Relaxed structures: I4/mmm In(101) on R-3m Sr3V2O8(0001)

3 cells of In(101) on 1 of Sr3V2O8(0001), with [13-1] along [1-210]; the film is strained by −2.6% and −3.2% in the plane and +4.7% along its normal. The learned potential PET-MAD placed the film on the substrate, for up to three pairs of terminations. DFT then relaxed up to 6 Å on each side of the interface, with the rest of the substrate held and the rest of the film rigid, and the same atoms of each slab alone.

The strained slab of I4/mmm In(101) alone (In15), relaxed in r2SCAN+rVV10:
15
Lattice="5.5787 0 0 -2.7894 4.8313 0 0 0 25.6" pbc="T T F"
In 4.063 0.738 7.168
In 1.274 2.348 7.176
In -1.516 3.959 7.176
In 0.336 0.717 9.988
In 3.126 2.327 9.987
In 0.337 3.939 9.986
In 2.217 0.782 12.8
In -0.572 2.392 12.8
In 2.217 4.003 12.8
In 4.089 0.757 15.586
In 1.3 2.367 15.586
In -1.489 3.978 15.586
In 0.383 0.75 18.372
In 3.172 2.36 18.372
In 0.382 3.97 18.372
